Relaxed structures from a DFT study of SiCl2CH3 adsorbed on Si-terminated ZrSi2(021) (axes c < a < b)

They can include metastable forms and reference structures, such as a clean host or a free molecule. Learned potentials proposed many of the starting structures, and made any amorphous part.

A slab (CCl2H3Si37Zr18), relaxed in rev-vdW-DF2 with the first 30 atoms held:
61
Lattice="9.9472 0 0 -3.7619 9.2084 0 0 0 25" pbc="T T F"
Si 2.498 0.55 6
Si 4.559 3.619 6
Si 6.621 6.689 6
Si 7.399 1.712 6.352
Si -0.487 4.781 6.352
Si 1.575 7.851 6.352
Zr 9.669 0.187 7.045
Zr 1.783 3.256 7.045
Zr 3.845 6.326 7.045
Zr 4.782 1.242 7.301
Zr 6.844 4.311 7.301
Zr -1.041 7.381 7.301
Si -0.833 2.787 7.994
Si 1.229 5.856 7.994
Si 3.291 8.926 7.994
Si 2.007 0.879 8.345
Si 4.068 3.949 8.345
Si 6.13 7.018 8.345
Si 5.917 2.707 9.291
Si -1.969 5.777 9.291
Si 0.093 8.846 9.291
Si 8.756 0.8 9.642
Si 0.871 3.869 9.642
Si 2.932 6.939 9.642
Zr 3.141 2.345 10.335
Zr 5.202 5.414 10.335
Zr -2.683 8.484 10.335
Zr 6.14 0.33 10.591
Zr 8.202 3.4 10.591
Zr 0.316 6.469 10.591
Si 0.504 1.888 11.312
Si 2.575 4.962 11.27
Si 4.63 8.019 11.273
Si -0.399 9.174 11.633
Si 5.418 3.058 11.651
Si -2.481 6.109 11.655
Si 7.255 1.825 12.582
Si -0.646 4.872 12.583
Si 1.414 7.958 12.591
Si 2.277 2.967 13.021
Si 4.327 6 12.989
Si -3.583 9.047 13.038
Zr 4.595 1.386 13.589
Zr 6.631 4.457 13.648
Zr -1.245 7.499 13.603
Zr -0.402 2.494 13.933
Zr 1.676 5.562 13.863
Zr 3.731 8.621 13.864
Si 1.951 0.935 14.351
Si 3.91 4.095 14.532
Si 5.921 7.101 14.545
Si 6.986 1.945 14.908
Si -0.853 5.065 14.912
Si 1.189 8.111 14.927
Si 1.709 1.169 16.648
Cl -0.132 2.233 16.858
H 3.071 3.126 17.299
H 3.944 1.594 17.592
Cl -2.347 8.532 17.564
C 2.965 2.093 17.664
H 2.647 2.105 18.718

A slab (CCl2H3Si37Zr18), relaxed in rev-vdW-DF2 with the first 30 atoms held:
61
Lattice="9.9472 0 0 -3.7619 9.2084 0 0 0 25" pbc="T T F"
Si 2.498 0.55 6
Si 4.559 3.619 6
Si 6.621 6.689 6
Si 7.399 1.712 6.352
Si -0.487 4.781 6.352
Si 1.575 7.851 6.352
Zr 9.669 0.187 7.045
Zr 1.783 3.256 7.045
Zr 3.845 6.326 7.045
Zr 4.782 1.242 7.301
Zr 6.844 4.311 7.301
Zr -1.041 7.381 7.301
Si -0.833 2.787 7.994
Si 1.229 5.856 7.994
Si 3.291 8.926 7.994
Si 2.007 0.879 8.345
Si 4.068 3.949 8.345
Si 6.13 7.018 8.345
Si 5.917 2.707 9.291
Si -1.969 5.777 9.291
Si 0.093 8.846 9.291
Si 8.756 0.8 9.642
Si 0.871 3.869 9.642
Si 2.932 6.939 9.642
Zr 3.141 2.345 10.335
Zr 5.202 5.414 10.335
Zr -2.683 8.484 10.335
Zr 6.14 0.33 10.591
Zr 8.202 3.4 10.591
Zr 0.316 6.469 10.591
Si 0.512 1.885 11.273
Si 2.575 4.959 11.261
Si 4.624 8.019 11.261
Si 5.386 3.052 11.679
Si -2.491 6.121 11.659
Si -0.402 9.196 11.661
Si 7.217 1.831 12.585
Si -0.661 4.896 12.576
Si 1.406 7.969 12.591
Si 2.293 2.971 13.026
Si 4.317 6.028 12.959
Si -3.606 9.031 12.998
Zr -1.251 7.505 13.629
Zr 4.587 1.386 13.72
Zr 6.613 4.471 13.65
Zr -0.405 2.502 13.786
Zr 1.67 5.554 13.849
Zr 3.73 8.633 13.869
Si 1.842 0.95 14.331
Si 3.924 4.17 14.525
Si 5.915 7.104 14.531
Si 7.076 1.974 14.926
Si -0.854 5.014 14.914
Si 1.201 8.067 14.928
Si 1.98 1.15 16.646
Cl 4.05 1.654 16.831
H 1.214 3.406 17.277
Cl -1.997 8.489 17.535
H -0.033 2.172 17.628
C 1.045 2.393 17.67
H 1.376 2.349 18.718

A slab (CCl2H3Si37Zr18), relaxed in rev-vdW-DF2 with the first 30 atoms held:
61
Lattice="9.9472 0 0 -3.7619 9.2084 0 0 0 25" pbc="T T F"
Si 2.498 0.55 6
Si 4.559 3.619 6
Si 6.621 6.689 6
Si 7.399 1.712 6.352
Si -0.487 4.781 6.352
Si 1.575 7.851 6.352
Zr 9.669 0.187 7.045
Zr 1.783 3.256 7.045
Zr 3.845 6.326 7.045
Zr 4.782 1.242 7.301
Zr 6.844 4.311 7.301
Zr -1.041 7.381 7.301
Si -0.833 2.787 7.994
Si 1.229 5.856 7.994
Si 3.291 8.926 7.994
Si 2.007 0.879 8.345
Si 4.068 3.949 8.345
Si 6.13 7.018 8.345
Si 5.917 2.707 9.291
Si -1.969 5.777 9.291
Si 0.093 8.846 9.291
Si 8.756 0.8 9.642
Si 0.871 3.869 9.642
Si 2.932 6.939 9.642
Zr 3.141 2.345 10.335
Zr 5.202 5.414 10.335
Zr -2.683 8.484 10.335
Zr 6.14 0.33 10.591
Zr 8.202 3.4 10.591
Zr 0.316 6.469 10.591
Si 0.5 1.88 11.261
Si 2.574 4.954 11.273
Si 4.637 8.029 11.261
Si 5.422 3.057 11.661
Si -2.499 6.121 11.679
Si -0.429 9.19 11.659
Si 7.23 1.83 12.591
Si -0.668 4.901 12.585
Si 1.4 7.965 12.576
Si 2.217 2.892 12.998
Si 4.354 6.04 13.026
Si -3.568 9.097 12.959
Zr 4.573 1.366 13.629
Zr 6.649 4.456 13.72
Zr -1.272 7.54 13.65
Zr 1.657 5.571 13.786
Zr 3.732 8.624 13.849
Zr -0.394 2.493 13.869
Si 3.904 4.02 14.332
Si 1.792 0.965 14.531
Si 5.986 7.239 14.525
Si 7.024 1.927 14.928
Si -0.809 5.044 14.926
Si 1.208 8.083 14.914
Si 4.041 4.221 16.646
Cl 6.112 4.72 16.832
H 3.282 6.479 17.276
Cl 3.82 2.353 17.537
H 2.031 5.248 17.627
C 3.109 5.466 17.669
H 3.439 5.422 18.718
